Crystal record: Ca2AuO2I (R-3m)

Ca2AuO2I was built from Ba2AuO2I (R-3m; itself a constructed crystal) by replacing Ba by Ca.

How was it computed?
VASP relaxed the cell in r2SCAN, with PBE PAW potentials (O, Ca_sv, I, Au), a 520 eV cutoff, Gaussian smearing of 0.02 eV. That geometry also served for the hybrid HSE06 (VASP). A copy was also relaxed with PBEsol (VASP) and the machine-learned potential MACE-MPA-0.

Computing times, on virtual CPUs of a shared AMD EPYC server
Method | k-points | One run
r2SCAN (VASP) | 7×7×7 | 4.4 min on 1 CPU
PBEsol (VASP) | 7×7×7 | 1.7 min on 1 CPU
LAK (VASP) | 7×7×7 | 7 min on 1 CPU
MGGAC (VASP) | 7×7×7 | 4.5 min on 1 CPU
HSE03 (VASP) | 4×4×4 | 3.4 min on 16 CPUs
HSE06 (VASP) | 4×4×4 | 3.2 min on 16 CPUs
MACE-MPA-0 | n/a | under 1 s on 1 CPU
One run is the wall time to compute the 6-atom cell from scratch, at fixed geometry with those k-points, plus any analysis of its bands, orbitals and charges, which differs between methods.

Spin-orbit coupling is left out of the properties listed below, though the crystal holds I. The formation energy's elemental references include the I2 molecule.

Where are the atoms?
The crystal is trigonal, R-3m (No. 166, hexagonal axes), with a = 3.884 Å, c = 29.742 Å. Its sites are O 6c (0, 0, 0.0678); I 3b (0, 0, 1/2); Ca 6c (0, 0, 0.2486); Au 3a (0, 0, 0). Ca has 3 I at 3.31 and 3 O at 2.30 Å.

What does the calculation predict?
Property | r2SCAN | HSE06 | PBEsol | MACE-MPA-0
Band gap (eV) | 2.57 | 3.10 | 2.03 | n/a
Formation energy (eV/atom) | −2.143 | n/a | −2.003 | −2.025
Volume per atom (Å³) | 21.59 | n/a | 20.93 | 22.07
Mean static permittivity | n/a | n/a | 9.9 | n/a
Bulk modulus (GPa) | 58 | n/a | 58 | 56
Harmonic-mean electron mass (m_e) | 0.577 | n/a | 0.537 | n/a
Harmonic-mean hole mass (m_e) | 0.59 | n/a | 0.54 | n/a

In r2SCAN the gap is indirect; the valence edge is mainly I p; the conduction edge is mainly Au p, Ca d and O p.

What is known of its stability?
At 0 K, PBEsol finds no imaginary vibration at the zone centre.